Relaxed structures: amorphous Fe58B31Si11

A learned potential made each cell by melting and quenching, and DFT then relaxed it at 0 K.

A cell of the glass, with its volume free (B30Fe57Si11), relaxed in r2SCAN:
98
Lattice="9.8087 0 0 0 9.8087 0 0 0 9.8087" pbc="T T T"
Fe 6.346 9.25 0.119
Si 9.561 2.591 0.171
Fe 3.933 2.862 0.15
Fe 5.793 5.114 0.231
Fe 3.286 5.868 0.242
B 0.397 8.622 0.236
B 5.465 1.33 0.434
Fe 1.495 4.388 0.63
Fe 2.493 8.215 0.974
B 4.562 8.865 1.082
Si 2.997 0.829 1.234
Fe 0.74 0.596 1.295
Fe 7.947 3.959 1.264
B 1.674 2.525 1.453
Fe 8.362 9.236 1.469
B 1.639 6.349 1.612
Fe 7.428 6.634 1.581
B 6.609 0.818 1.778
Fe 5.84 2.788 1.825
B 0.207 3.51 2.032
Si 4.136 4.555 2.002
Fe 4.691 6.849 1.971
Fe 9.5 5.682 2.238
Fe 8.489 1.803 2.283
Fe 0.313 7.979 2.341
B 6.206 5.021 2.398
Fe 6.211 8.698 2.527
B 3.794 8.607 2.614
Fe 3.355 2.551 2.708
Fe 4.715 0.674 2.992
Fe 1.729 4.703 3.009
B 0.079 0.291 3.227
B 7.161 3.472 3.186
B 6.3 6.8 3.274
B 8.11 7.337 3.331
Fe 2.191 9.724 3.366
Fe 1.074 2.192 3.47
Fe 2.307 7.233 3.516
Fe 9.129 3.787 3.793
Fe 6.799 1.521 3.996
Fe 7.433 5.356 3.996
Fe 5.276 3.645 4.064
Fe 8.325 9.241 4.208
B 8.943 1.567 4.284
Fe 4.672 5.955 4.3
B 0.575 8.668 4.318
B 6.238 9.359 4.324
Fe 4.425 8.369 4.558
Si 2.994 3.558 4.681
Fe 9.735 6.632 4.748
B 2.234 5.569 4.802
B 5.064 0.679 4.996
B 7.28 3.386 4.989
B 0.88 4.359 5.035
Fe 3.146 1.257 5.151
Fe 7.04 7.336 5.284
Fe 0.634 0.696 5.396
B 0.003 2.667 5.384
B 3.14 6.79 5.61
Fe 1.98 8.431 5.778
Si 6.211 4.892 6.002
Fe 5.584 2.419 6.055
Fe 8.807 4.358 6.195
Fe 6.397 9.526 6.231
Fe 7.985 1.501 6.309
Fe 3.804 4.937 6.363
Fe 1.699 3.096 6.491
Fe 9.077 8.9 6.532
Fe 1.338 5.714 6.656
Fe 4.981 7.258 6.727
Si 4.037 9.53 6.718
Si 9.02 6.549 7.155
B 7.163 8.009 7.33
Fe 1.873 0.337 7.395
Si 3.59 2.142 7.498
Si 9.735 2.251 7.501
Fe 6.764 6.076 7.874
Fe 2.74 7.323 7.884
Fe 5.149 3.879 8.034
B 5.585 9.027 8.032
B 7.458 9.673 8.084
Fe 5.816 1.38 8.178
Fe 7.615 3.666 8.277
Si 2.619 4.425 8.322
B 4.485 5.792 8.264
B 0.784 8.432 8.258
Fe 0.223 4.378 8.42
Fe 9.439 0.387 8.783
Fe 8.483 7.925 8.955
Fe 3.876 0.12 9.105
Fe 1.785 2.078 9.105
Fe 4.801 7.537 9.244
Fe 0.89 6.574 9.379
B 1.717 9.638 9.372
Si 8.387 5.675 9.533
B 6.108 2.988 9.609
B 6.697 7.117 9.651
Fe 7.594 1.493 9.764

A cell of the glass, with its volume free (B32Fe59Si11), relaxed in r2SCAN:
102
Lattice="9.9608 0 0 0 9.9608 0 0 0 9.9608" pbc="T T T"
Si 4.993 2.212 0.25
Si 9.588 7.284 0.295
B 1.851 3.354 0.763
Si 8.268 0.655 0.922
B 5.394 8.489 0.909
Fe 6.694 5.6 1.044
Fe 4.028 6.98 1.078
Fe 0.486 9.474 1.084
Fe 9.87 2.842 1.202
B 4.565 5.023 1.159
Fe 5.857 0.375 1.298
Fe 0.742 5.273 1.383
Fe 7.644 8.269 1.399
Fe 2.021 1.358 1.466
Fe 7.487 2.82 1.64
Fe 3.652 3.244 1.682
B 8.643 4.632 1.689
Fe 3.321 9.286 1.751
B 4.188 1.341 1.957
B 5.582 3.966 2.095
Fe 8.919 6.589 2.548
Fe 2.749 5.469 2.598
Fe 1.54 7.661 2.582
B 6.929 6.776 2.688
Si 1.66 3.266 2.992
Fe 5.187 5.867 3.044
Fe 5.508 8.273 2.977
B 1.515 9.836 3.023
B 4.86 0.262 3.141
Fe 9.855 1.308 3.24
Fe 7.257 0.228 3.335
Fe 5.741 2.182 3.276
Fe 7.199 4.589 3.328
B 3.64 7.266 3.288
Fe 9.437 3.857 3.437
Si 9.325 8.911 3.381
B 7.908 2.333 3.625
Fe 3.097 1.443 3.711
Si 0.616 5.827 3.897
Fe 4.223 3.875 3.973
Fe 3.237 9.095 4.212
B 3.705 5.742 4.479
Fe 7.199 6.833 4.699
B 6.427 8.609 4.774
Fe 2.272 7.062 4.964
B 4.754 2.178 5.089
Fe 5.267 0.131 5.243
Fe 2.024 4.572 5.211
Fe 4.821 7.256 5.238
Fe 1.212 2.285 5.273
Fe 9.594 7.539 5.25
Fe 1.095 9.656 5.267
Fe 6.927 1.827 5.388
Si 6.258 4.151 5.42
Si 8.971 2.836 5.454
B 3.269 2.913 5.567
Fe 8.812 5.228 5.554
Fe 8.081 9.413 5.57
Fe 3.162 0.896 6.138
B 0.826 6.06 6.129
Fe 4.171 4.804 6.38
B 1.259 7.816 6.608
B 8.08 7.182 6.744
Fe 6.441 5.896 6.875
Fe 3.331 8.47 6.88
B 9.702 8.828 6.865
Fe 6.146 8.284 7.011
Fe 9.366 1.113 7.074
B 1.436 1.291 7.123
Fe 5.165 2.194 7.14
B 4.525 6.708 7.248
B 4.706 0.016 7.339
Fe 7.658 3.538 7.297
Si 6.982 0.562 7.354
Fe 2.378 3.185 7.412
Fe 0.246 4.333 7.391
B 8.318 5.507 7.615
Fe 2.398 6.036 7.57
B 5.676 4.109 7.661
Fe 9.837 6.927 7.857
Fe 1.368 9.405 8.031
B 4.042 3.875 8.325
Fe 3.296 1.168 8.517
B 5.31 0.745 8.807
B 3.742 7.103 8.825
Fe 8.963 9.31 8.867
Si 9.005 2.65 8.963
Fe 5.056 5.558 8.965
Fe 7.474 6.925 8.972
Fe 1.133 1.756 9.165
B 0.92 5.739 9.202
Fe 6.963 1.747 9.296
Fe 4.069 9.059 9.298
Fe 6.594 9.15 9.274
Si 6.801 4.019 9.389
B 5.467 7.451 9.44
B 0.8 3.975 9.493
B 3.129 2.956 9.58
Fe 8.911 5.005 9.579
Fe 1.94 7.667 9.747
Fe 2.839 5.06 9.844
B 2.209 9.86 9.89

A cell of the glass, with its volume free (B30Fe57Si11), relaxed in r2SCAN:
98
Lattice="9.8514 0 0 0 9.8514 0 0 0 9.8514" pbc="T T T"
B 8.399 6.154 0.101
B 2.088 0.289 0.311
Fe 1.912 2.455 0.281
Fe 2.537 4.722 0.414
Fe 6.772 4.756 0.402
Fe 8.021 0.701 0.514
B 8.094 2.977 0.732
B 4.845 8.55 0.652
Fe 4.171 0.808 0.814
Fe 9.672 4.402 0.884
B 4.961 6.098 0.922
Fe 6.806 7.356 0.984
B 4.65 4.384 1.217
B 1.693 6.985 1.237
Fe 5.956 2.642 1.448
Si 9.829 1.959 1.58
B 3.612 2.95 1.576
Fe 2.995 8.662 1.643
Fe 9.486 6.995 1.712
B 8.211 8.761 1.724
Fe 0.434 9.321 1.703
B 7.977 5.743 1.928
Fe 6.211 0.04 1.985
B 1.226 5.594 2.102
B 7.71 1.903 2.175
Fe 2.227 1.141 2.303
Fe 3.286 6.027 2.354
Fe 1.703 3.587 2.651
Fe 7.888 3.884 2.654
Fe 5.951 5.624 2.707
Si 4.936 7.762 2.7
B 9.601 5.1 2.838
Fe 8.596 0.423 3.117
Si 4.52 1.562 3.059
B 9.319 8.317 3.33
Fe 7.159 8.061 3.419
Fe 4.09 4.005 3.503
Si 0.551 2 3.928
Fe 6.716 1.989 3.93
Si 3.142 9.145 3.905
Fe 1.381 5.407 4.239
Fe 8.464 6.201 4.186
Fe 0.932 9.613 4.203
B 7.122 0.005 4.527
Si 6.482 4.274 4.517
Fe 2.796 1.536 4.609
Fe 9.116 3.851 4.749
Si 3.673 6.269 4.678
Fe 4.998 0.244 4.954
Si 0.885 7.513 4.993
Fe 6.019 6.668 5.167
Fe 8.716 1.314 5.349
Fe 8.694 8.678 5.329
B 4.451 8.15 5.45
Fe 4.822 2.607 5.461
Si 2.514 3.75 5.466
B 6.707 1.009 5.88
Fe 1.073 1.803 6.24
B 0.41 9.704 6.228
Fe 7.647 5.095 6.336
B 8.007 7.047 6.289
Fe 6.464 8.737 6.308
Fe 2.541 8.921 6.269
Fe 4.763 4.939 6.418
Fe 2.14 6.078 6.436
Fe 6.931 2.916 6.47
Si 9.804 5.605 6.551
B 4.552 9.293 6.882
Fe 3.364 1.435 6.99
Si 9.127 2.961 7.019
Fe 0.25 7.917 7.304
Fe 4.403 7.242 7.362
B 8.024 8.272 7.538
Fe 8.505 0.456 7.64
Fe 5.629 1.055 7.612
B 5.164 3.208 7.597
Fe 2.807 3.71 7.845
B 6.487 4.467 7.946
B 2.298 7.523 7.986
Fe 1.364 0.369 8.08
Fe 6.836 6.61 8.089
B 3.009 5.769 8.201
Fe 8.61 4.602 8.549
Fe 7.065 2.575 8.833
Fe 3.645 9.151 8.777
Fe 4.793 5.155 8.895
Fe 0.885 6.011 8.886
B 3.022 1.282 8.969
B 0.882 3.928 9.027
Fe 6.336 9.016 8.967
Fe 9.578 2.269 9.128
Fe 4.435 2.828 9.449
B 5.272 7.196 9.373
B 9.846 0.195 9.529
Fe 8.698 8.241 9.493
Fe 1.269 8.327 9.605
B 5.994 1.106 9.75
Fe 3.288 6.979 9.776

A cell of the glass, with its volume free (B32Fe59Si11), relaxed in r2SCAN:
102
Lattice="9.9374 0 0 0 9.9374 0 0 0 9.9374" pbc="T T T"
B 8.477 0.856 0.022
B 8.299 4.385 0.163
Fe 5.675 6.58 0.575
B 5.416 2.368 0.657
B 7.201 8.073 0.694
Fe 2.123 4.322 0.834
B 1.093 6.15 1.129
Fe 0.28 0.383 1.188
B 6.452 1.025 1.25
Fe 4.952 4.259 1.216
Fe 7.309 3.004 1.343
Fe 1.604 8.146 1.542
Fe 5.351 9.016 1.648
Fe 3.01 0.331 1.666
Fe 3.456 6.47 1.732
Si 3.424 2.633 1.752
Fe 9.661 4.416 1.836
Fe 9.207 7.197 1.798
Fe 7.994 9.542 1.818
Fe 7.373 5.238 1.891
B 9.048 2.359 2.217
Fe 1.165 2.13 2.324
B 5.472 5.77 2.514
B 7.445 1.423 2.702
Fe 7 7.373 2.713
B 9.761 9.06 2.686
Fe 5.369 1.99 2.812
B 3.381 8.583 2.757
B 1.999 3.84 2.976
B 5.997 4.038 2.97
Fe 1.371 5.795 3.104
Fe 3.943 4.573 3.37
B 0.541 7.689 3.422
B 2.297 7.535 3.611
Fe 9.183 0.959 3.661
Fe 7.714 3.257 3.733
Fe 4.824 7.36 3.656
Fe 1.596 9.654 3.697
Si 8.788 5.712 3.805
Fe 6.585 9.687 3.796
Si 4.22 0.194 3.963
Fe 0.226 3.496 4.105
Fe 2.932 2.167 4.196
Fe 8.676 8.39 4.322
Fe 6.279 5.495 4.426
B 3.093 6.286 4.564
B 0.934 1.554 4.654
B 6.638 7.722 4.763
Fe 5.314 3.13 4.969
Fe 2.178 4.502 4.983
B 5.315 8.834 5.228
Si 7.23 1.486 5.337
Fe 3.33 8.242 5.275
B 4.269 5.131 5.387
Fe 0.914 7.729 5.539
Si 9.574 0.192 5.741
B 1.47 2.734 5.825
Si 7.511 4.176 5.802
B 4.088 1.521 5.867
Fe 8.049 6.524 5.928
Fe 2.274 0.379 6.004
Si 0.156 5.138 6.011
Fe 9.232 2.669 6.182
Fe 5.39 7.004 6.285
Fe 7.054 9.157 6.391
B 8.966 8.242 6.531
Fe 3.37 3.331 6.647
Fe 2.732 5.998 6.671
Fe 5.46 4.642 7.042
Fe 5.626 1.879 7.166
Fe 4.564 9.387 7.155
Si 2.488 8.136 7.466
Fe 1.001 1.67 7.611
B 7.319 3.014 7.58
Fe 0.457 9.23 7.597
Fe 8.361 0.981 7.671
Fe 1.388 4.025 7.822
Fe 8.507 4.725 7.827
Fe 0.103 6.82 7.796
B 7.907 7.504 7.771
Si 3.325 1.29 7.931
B 6.612 6.252 8.039
B 6.307 0.202 8.184
B 3.385 4.818 8.179
Fe 4.522 6.488 8.399
Fe 6.238 8.238 8.77
B 0.094 0.661 9.115
Fe 4.139 3.188 9.119
Fe 6.85 1.897 9.223
Fe 6.441 4.346 9.25
Fe 2.212 6.531 9.303
Fe 8.872 8.748 9.421
Fe 1.976 9.512 9.365
Si 0.218 5.068 9.496
Fe 8.069 6.431 9.642
Fe 4.712 0.594 9.695
Fe 2.029 1.936 9.838
B 3.814 5.218 9.844
Fe 9.585 2.676 9.927
B 0.31 7.275 9.871
Si 3.888 8.251 9.87
B 6.936 9.797 9.921
